Relaxed surfaces of CeNaFe4As4 (P4/mmm)

Miller indices refer to the conventional cell with roughly a = 3.9 Å, c = 12.3 Å. A slab's termination, or an adsorbate's site, needn't be the most stable one. Unless it was free, the lattice is the bulk crystal's, which may come from another functional.

A (103) slab (32 As, 8 Ce, 32 Fe and 8 Na atoms), relaxed in r2SCAN:
80
Lattice="7.8096 0 0 3.4458 17.0889 0 0 0 25.625" pbc="T T F"
Fe 1.905 2.061 7.958
Fe 5.81 2.061 7.958
As 5.504 16.748 8.14
As 9.409 16.748 8.14
As 3.727 8.468 8.292
As 7.631 8.468 8.292
Fe 3.636 10.839 8.258
Fe 7.541 10.839 8.258
As 3.84 3.223 8.536
As 7.745 3.223 8.536
As 5.581 12.101 8.567
As 9.485 12.101 8.567
Na 1.88 5.91 8.717
Na 5.785 5.91 8.717
Ce 3.612 14.524 8.826
Ce 7.517 14.524 8.826
Fe 3.991 0.839 9.144
Fe 7.896 0.839 9.144
Fe 5.697 9.584 9.295
Fe 9.602 9.584 9.295
Fe 5.555 16.608 10.604
Fe 9.46 16.608 10.604
Fe 3.797 8.185 10.689
Fe 7.702 8.185 10.689
As 3.885 5.795 11.137
As 7.79 5.795 11.137
As 5.613 14.204 11.146
As 9.517 14.204 11.146
Na 2.016 3.146 11.322
Na 5.921 3.146 11.322
Ce 3.737 11.73 11.387
Ce 7.642 11.73 11.387
As 0.16 0.541 11.573
As 4.065 0.541 11.573
As 5.759 9.253 11.717
As 9.663 9.253 11.717
Fe 1.93 6.845 12.076
Fe 5.835 6.845 12.076
Fe 3.67 15.291 12.11
Fe 7.575 15.291 12.11
Fe 3.955 5.502 13.515
Fe 7.86 5.502 13.515
Fe 5.695 13.948 13.549
Fe 9.6 13.948 13.549
As 5.771 11.539 13.908
As 9.676 11.539 13.908
As 4.02 3.163 14.052
As 7.924 3.163 14.052
Ce 3.888 9.062 14.238
Ce 7.793 9.062 14.238
Na 2.163 0.557 14.303
Na 6.068 0.557 14.303
As 2.013 6.589 14.479
As 5.918 6.589 14.479
As 3.74 14.998 14.488
As 7.645 14.998 14.488
Fe 3.828 12.607 14.936
Fe 7.733 12.607 14.936
Fe 2.07 4.184 15.021
Fe 5.975 4.184 15.021
Fe 5.833 11.209 16.33
Fe 9.738 11.209 16.33
Fe 4.093 2.864 16.481
Fe 7.998 2.864 16.481
Ce 4.013 6.269 16.799
Ce 7.918 6.269 16.799
Na 5.745 14.882 16.908
Na 9.65 14.882 16.908
As 0.339 0.481 17.089
As 4.244 0.481 17.089
As 2.045 8.691 17.058
As 5.949 8.691 17.058
As 3.899 12.325 17.333
As 7.804 12.325 17.333
Fe 3.989 9.954 17.367
Fe 7.894 9.954 17.367
As 2.121 4.045 17.485
As 6.026 4.045 17.485
Fe 2.274 1.643 17.667
Fe 6.179 1.643 17.667

A (001) slab (8 As, 2 Ce, 8 Fe and 2 Na atoms), relaxed in r2SCAN:
20
Lattice="5.4174 0 0 0 5.625 0 0 0 28.0128" pbc="T T F"
Na 2.709 5.617 8.39
As 2.709 2.805 9.543
As 0 5.616 9.527
Fe 1.343 1.403 10.963
Fe 4.074 1.403 10.963
Fe 1.345 4.204 10.963
Fe 4.073 4.204 10.963
As 0 2.805 12.426
As 2.709 5.617 12.416
Ce 2.709 2.786 14.017
Ce 0 5.599 13.996
As 0 2.769 15.597
As 2.709 5.581 15.587
Fe 1.366 1.357 17.049
Fe 4.052 1.357 17.049
Fe 1.364 4.182 17.049
Fe 4.053 4.182 17.049
As 2.709 2.769 18.485
As 0 5.58 18.469
Na 0 2.768 19.622

A (102) slab (32 As, 8 Ce, 32 Fe and 8 Na atoms), relaxed in r2SCAN:
80
Lattice="7.8096 0 0 -0.3122 14.6888 0 0 0 28.8794" pbc="T T F"
Fe 1.933 2.423 8.063
Fe 5.845 2.446 8.085
Na 1.888 5.97 8.25
As -0.029 3.663 8.481
As 3.862 3.654 8.464
As 2.087 0.113 8.686
As 5.992 0.122 8.685
Fe 0.12 1.44 9.472
Fe 4.014 1.441 9.472
As 1.836 10.465 9.605
Ce -0.127 12.791 9.777
Ce 3.774 12.814 9.805
Fe 3.761 9.203 9.85
Fe -0.08 9.244 9.996
As 5.725 10.43 9.988
As -0.054 6.919 10.341
As 3.876 6.882 10.314
Na 5.896 4.37 10.907
Fe 2.148 0.416 11.139
Fe 6.052 0.449 11.136
Na 2.042 4.058 11.144
Fe 5.801 8.132 11.11
Fe 1.978 8.192 11.102
As 0.203 1.594 11.906
As 4.097 1.601 11.902
As 1.88 12.853 12.141
As 5.78 12.908 12.155
Fe 0.022 6.97 12.731
Fe 3.93 6.97 12.721
Ce -0.024 10.548 12.83
Ce 3.911 10.573 12.856
Fe -0.057 14.109 12.911
Fe 3.826 14.123 12.923
As 1.992 8.191 13.545
As 5.882 8.184 13.549
As 0.119 4.698 13.568
As 4.018 4.698 13.562
Fe 2.064 5.886 14.315
Fe 5.969 5.882 14.313
Na 6.067 2.18 14.4
Na 2.17 2.117 14.484
Fe 1.957 13.105 14.571
Fe 5.861 13.103 14.569
As 2.046 10.804 15.336
As 5.934 10.797 15.339
As -0.003 14.289 15.314
As 3.907 14.292 15.322
Fe 0.174 4.878 15.97
Fe 4.102 4.867 15.959
Ce 4.015 8.414 16.029
Ce 0.142 8.443 16.054
Fe 0.095 12.018 16.151
Fe 3.997 12.02 16.162
As 2.147 6.08 16.73
As 6.048 6.135 16.742
As 0.221 2.705 16.977
As 4.138 2.701 16.985
Na 6.194 0.238 17.738
Fe 6.089 3.885 17.745
Fe 2.179 3.85 17.751
Fe 5.946 10.791 17.782
Fe 2.125 10.852 17.776
Na 2.028 14.614 17.976
As 0.17 12.065 18.541
As 4.05 12.103 18.57
As 2.201 8.556 18.903
Fe 0.196 9.739 18.878
Fe 4.166 9.783 19.041
Ce 0.241 6.188 19.095
Ce 4.149 6.172 19.078
As 6.092 8.518 19.276
Fe 0.309 2.855 19.412
Fe 4.22 2.857 19.414
As 2.243 4.175 20.202
As 6.148 4.181 20.198
As 0.454 0.633 20.401
As 4.371 0.642 20.418
Na 6.037 13.015 20.633
Fe 2.389 1.851 20.801
Fe 6.301 1.872 20.819

A (113) slab (40 As, 10 Ce, 40 Fe and 10 Na atoms), relaxed in r2SCAN:
100
Lattice="5.625 0 0 -0.052 29.7058 0 0 0 28.6534" pbc="T T F"
As 5.494 7.316 7.611
Fe 4.212 5.384 8.171
Fe 1.18 5.556 8.41
As 0.029 3.475 8.482
Ce 2.767 8.682 8.569
As 5.565 13.94 8.796
Fe 4.193 12.104 9.127
As 5.583 10.086 9.258
Fe 1.255 12.129 9.325
Na 2.728 15.277 9.571
As 2.801 5.975 10.041
As 5.461 21.176 9.983
Na 0.02 0.828 10.147
Fe 1.413 3.975 10.432
Fe 4.233 4.016 10.372
Fe 4.183 19.214 10.391
As 0.013 17.291 10.535
Fe 1.166 19.372 10.633
As 2.843 2.055 10.846
Ce 5.569 7.345 10.857
As 2.772 12.519 11.047
Ce 2.744 22.454 11.08
Fe 4.19 10.582 11.228
Fe 1.33 10.585 11.285
As -0.04 27.548 11.285
As 2.752 8.655 11.64
Na 5.583 14.159 11.845
Fe 4.188 25.737 11.789
As 5.57 23.714 11.902
Fe 1.235 25.738 11.961
As 0 4.563 12.318
As 2.781 19.649 12.305
Na 2.763 28.898 12.303
Fe 1.389 17.633 12.532
Fe 4.23 17.685 12.479
Fe 1.432 2.622 12.738
Fe 4.223 2.622 12.741
As 2.834 15.713 12.79
As 0.014 0.732 13.224
Ce 2.779 5.934 13.195
As 5.554 11.068 13.16
Ce 5.551 20.906 13.225
Fe 1.346 9.164 13.571
Fe 4.157 9.162 13.557
As 2.741 26.049 13.707
Fe 4.157 24.108 13.867
As 5.568 7.24 14.007
Fe 1.291 24.124 13.955
Na 2.767 12.628 14.167
As 2.722 22.16 14.171
As -0.027 17.986 14.479
Na 5.563 27.521 14.488
As 2.827 3.202 14.646
Fe 1.405 16.022 14.698
Fe 4.161 16.039 14.783
As 5.577 14.099 14.945
Fe 1.425 1.277 15.084
Fe 4.24 1.281 15.097
As 2.757 9.709 15.43
Ce 2.767 19.24 15.425
Ce -0.008 4.508 15.459
As 2.792 29.081 15.494
Fe 1.339 7.82 15.916
Fe 4.172 7.82 15.913
As 5.484 24.435 15.861
Fe 1.303 22.514 16.116
Fe 4.088 22.463 16.174
As 2.771 5.878 16.336
As 5.537 20.498 16.345
Na 5.571 11.249 16.352
Fe 1.458 14.411 16.691
As 2.753 16.432 16.75
Na 2.754 25.993 16.808
Fe 4.13 14.407 16.863
As 0.019 1.787 17.014
As 2.73 12.599 17.367
Fe 1.39 29.563 17.369
Fe 4.155 29.565 17.427
Ce 5.574 17.693 17.57
As 5.575 27.629 17.607
Ce 2.827 3.096 17.798
As 5.552 8.387 17.808
Fe 1.527 20.773 18.016
As 2.675 22.856 18.115
Fe 1.358 6.466 18.222
Fe 4.162 6.426 18.283
Fe 4.135 20.936 18.26
Na 2.748 9.615 18.507
As 5.594 4.467 18.614
As 2.86 18.972 18.667
Na -0.006 24.872 19.08
Fe 1.466 28.018 19.33
As 2.813 0.356 19.396
Fe 4.153 28.045 19.527
As 2.783 26.207 19.858
Ce 0.003 1.759 20.085
Fe 1.591 4.885 20.244
As 2.742 6.966 20.172
Fe 4.183 5.058 20.483
As 2.901 3.125 21.043

A (113) slab (40 As, 10 Ce, 40 Fe and 10 Na atoms), relaxed in r2SCAN:
100
Lattice="5.625 0 0 -0.052 29.7058 0 0 0 26.9168" pbc="T T F"
As 2.634 25.43 7.799
As 5.572 10.423 8.067
Na 2.8 5.246 8.248
Fe 1.354 23.479 8.307
Fe 3.95 23.647 8.545
Fe 4.256 8.526 8.605
As 2.796 21.563 8.584
As 0.015 6.523 8.792
Fe 1.235 8.591 8.771
Ce 5.542 26.77 8.794
As 2.818 2.316 9.026
Ce 2.792 11.779 9.077
As 0.01 16.903 9.227
Fe 1.424 0.487 9.434
As 2.754 28.154 9.533
Fe 4.102 0.488 9.621
Fe 4.237 15.103 9.646
As 0.002 13.1 9.818
Na 2.799 18.507 9.817
Fe 1.311 15.118 9.852
Na -0.005 3.655 10.203
As 5.569 24.049 10.185
As 2.81 9.024 10.453
Fe 4.169 22.046 10.535
Fe 1.385 22.094 10.473
Fe 4.264 7.079 10.733
Fe 1.405 7.028 10.789
As -0.012 20.154 10.918
Ce 2.716 25.372 11.042
As 2.847 5.145 11.232
Ce 5.596 10.379 11.334
As 5.611 0.812 11.366
Fe 1.345 28.581 11.497
As 2.816 15.529 11.57
Fe 4.108 28.597 11.581
Fe 4.222 13.584 11.783
Fe 1.362 13.597 11.861
As 5.522 26.649 11.872
As 2.775 11.646 12.153
Na 2.805 2.211 12.269
Na -0.025 17.155 12.262
As 2.768 22.566 12.438
As 0.016 7.559 12.695
Fe 1.372 20.621 12.812
Fe 4.194 20.608 12.82
Fe 1.435 5.628 13.117
Fe 4.249 5.625 13.1
As 2.787 18.697 13.165
Ce 5.556 23.847 13.315
As 0.043 3.709 13.448
As 2.692 28.995 13.467
Ce 2.804 8.857 13.601
As 5.574 14.007 13.753
Fe 1.3 27.076 13.798
Fe 4.111 27.08 13.815
Fe 1.364 12.083 14.106
Fe 4.167 12.096 14.098
As 2.72 25.146 14.22
As 5.592 10.138 14.479
Na 5.607 0.788 14.646
Na 2.761 15.548 14.656
As 5.586 21.058 14.764
As 2.838 6.054 15.043
Fe 1.374 19.107 15.057
Fe 4.139 19.12 15.135
Fe 4.252 4.106 15.334
As 5.545 17.176 15.348
Fe 1.391 4.123 15.418
As 2.801 2.186 15.548
Ce 2.764 22.327 15.583
As 5.513 27.561 15.683
Ce 0.019 7.332 15.873
As 2.748 12.549 16
Fe 1.33 25.677 16.126
Fe 4.096 25.626 16.183
Fe 1.351 10.609 16.444
Fe 4.191 10.657 16.382
As 5.55 23.682 16.462
As 2.792 8.654 16.732
Na 2.74 29.049 16.712
Na 5.562 14.198 17.101
Fe 1.425 17.587 17.066
As 2.734 19.605 17.099
Fe 4.309 2.51 17.294
Fe 4.124 17.602 17.272
As 5.606 4.549 17.381
Fe 1.363 2.511 17.481
As 2.726 15.802 17.691
Ce 5.568 20.929 17.841
As 5.594 0.682 17.889
Ce 2.818 5.932 18.12
Fe 1.502 24.113 18.143
As 2.72 26.182 18.124
As 5.564 11.14 18.333
Fe 4.105 24.18 18.312
Fe 4.41 9.056 18.372
Fe 1.382 9.223 18.609
Na 5.56 27.458 18.668
As 2.788 22.281 18.849
As 0.101 7.273 19.117

A (112) slab (24 As, 6 Ce, 24 Fe and 6 Na atoms), relaxed in r2SCAN:
60
Lattice="5.625 0 0 -0.026 13.5618 0 0 0 29.4102" pbc="T T F"
As 5.522 11.128 7.743
As 0.001 4.045 7.946
Na 2.778 5.496 8.496
Fe 4.214 9.315 8.533
Fe 4.23 2.333 8.634
Ce 2.769 12.582 8.571
Fe 1.21 9.481 8.741
Fe 1.308 2.374 8.827
As 5.615 0.391 9.124
As 0.025 7.446 9.061
As 2.805 10.087 10.342
As 2.812 3.036 10.467
Fe 4.244 8.202 10.887
Fe 4.222 1.163 10.991
Na -0.004 4.715 10.974
Fe 1.401 8.168 10.957
Ce 5.574 11.502 11.02
Fe 1.36 1.188 11.051
As 2.842 6.34 11.585
As 2.754 12.887 11.667
As 5.58 1.898 12.848
As -0.004 8.914 12.781
Fe 1.422 7.041 13.407
Fe 4.227 7.036 13.414
Fe 1.372 0.06 13.518
Fe 4.179 0.062 13.513
Na 2.808 3.574 13.496
Ce 2.778 10.349 13.496
As 0.016 5.201 14.076
As 5.565 11.759 14.161
As 2.822 7.791 15.247
As 2.772 0.787 15.332
Na 5.605 2.414 15.911
Fe 1.416 5.928 15.89
Fe 4.234 5.926 15.894
Ce -0.016 9.201 15.912
Fe 1.341 12.509 16.001
Fe 4.16 12.514 15.994
As 2.833 4.09 16.56
As 2.766 10.635 16.627
As 0.008 6.663 17.741
As 5.545 13.21 17.822
Na 2.792 1.274 18.433
Fe 1.427 4.8 18.356
Fe 4.19 4.824 18.417
Ce 2.813 8.049 18.388
Fe 4.143 11.348 18.521
Fe 1.361 11.382 18.451
As 5.601 2.952 18.941
As 5.582 9.463 19.066
As 2.797 5.597 20.284
As 2.737 12.104 20.346
Fe 1.48 3.614 20.581
Fe 1.552 10.07 20.667
Fe 4.183 3.656 20.774
Ce -0.008 6.968 20.837
Na 0.01 0.492 20.911
Fe 4.172 10.236 20.876
As 2.787 1.943 21.462
As 2.865 8.422 21.665

A (110) slab (16 As, 4 Ce, 16 Fe and 4 Na atoms), relaxed in r2SCAN:
40
Lattice="5.625 0 0 -0.026 12.4328 0 0 0 26.4159" pbc="T T F"
Fe 1.658 2.257 7.826
Fe 4.269 2.711 7.794
As 2.725 4.229 8.687
As 5.561 1.096 8.931
Ce 2.834 11.708 9.162
Na 0.025 6.614 9.274
As 2.822 8.179 9.296
As 0.029 10.463 9.315
Fe 1.349 2.788 10.187
Fe 4.173 2.853 10.194
Fe 1.409 9.234 10.81
Fe 4.242 9.247 10.794
As 5.591 4.328 11.452
As 2.787 1.443 11.617
Na 2.819 6.242 11.726
Ce -0.022 12.308 11.838
As 2.816 10.785 12.072
As 0.009 7.915 12.247
Fe 1.377 3.002 12.893
Fe 4.189 3.004 12.906
Fe 1.41 9.43 13.522
Fe 4.224 9.429 13.51
As 2.778 4.517 14.169
As 5.596 1.648 14.343
Ce 2.809 0.123 14.577
Na 5.593 6.192 14.69
As 0 10.989 14.799
As 2.821 8.105 14.964
Fe 1.379 3.198 15.606
Fe 4.17 3.185 15.621
Fe 1.439 9.644 16.229
Fe 4.239 9.58 16.222
As 2.758 1.97 17.101
As 5.59 4.254 17.12
Na 2.762 5.819 17.142
Ce 5.578 0.724 17.254
As 2.851 11.336 17.485
As 0.062 8.203 17.729
Fe 4.143 9.721 18.622
Fe 1.129 10.176 18.59

A (110) slab (24 As, 6 Ce, 24 Fe and 6 Na atoms), relaxed in r2SCAN:
60
Lattice="5.625 0 0 -0.026 12.4328 0 0 0 31.8333" pbc="T T F"
Fe 1.656 2.29 7.902
Fe 4.272 2.733 7.882
As 2.733 4.227 8.825
As 5.567 1.09 8.972
Ce 2.831 11.71 9.145
Na 0.021 6.446 9.234
As 2.82 8.12 9.174
As 0.024 10.468 9.25
Fe 1.358 2.732 10.286
Fe 4.178 2.794 10.288
Fe 1.404 9.165 10.684
Fe 4.235 9.181 10.673
As 5.595 4.217 11.597
As 2.793 1.348 11.679
Na 2.813 6.141 11.734
Ce -0.023 12.221 11.855
As 2.812 10.675 12.005
As 0.001 7.8 12.071
Fe 1.383 2.862 13.002
Fe 4.193 2.862 13.011
Fe 1.406 9.264 13.383
Fe 4.215 9.263 13.384
As 2.787 4.348 14.287
As 5.601 1.512 14.47
Na -0.012 6.119 14.532
Ce 2.786 12.381 14.574
As -0.001 10.775 14.661
As 2.81 7.918 14.799
Fe 1.383 3.033 15.736
Fe 4.194 3.035 15.741
Fe 1.403 9.4 16.097
Fe 4.217 9.398 16.093
As 5.602 4.515 17.034
As 2.788 1.658 17.172
Ce 0.001 0.052 17.26
Na 2.798 6.313 17.301
As 2.81 10.92 17.363
As 0 8.085 17.546
Fe 1.381 3.169 18.45
Fe 4.196 3.17 18.449
Fe 1.403 9.571 18.831
Fe 4.219 9.571 18.822
As 5.599 1.757 19.828
As 2.785 4.633 19.763
Ce 2.81 0.211 19.979
Na 5.598 6.293 20.099
As 2.817 8.216 20.236
As -0.007 11.085 20.154
Fe 1.382 3.268 21.149
Fe 4.176 3.252 21.16
Fe 4.234 9.639 21.546
Fe 1.428 9.7 21.548
As 2.762 1.964 22.583
Na 2.766 5.987 22.6
Ce 5.581 0.723 22.688
As 5.592 4.313 22.659
As 2.845 11.342 22.862
As 0.053 8.206 23.009
Fe 1.13 10.143 23.931
Fe 4.139 9.7 23.952
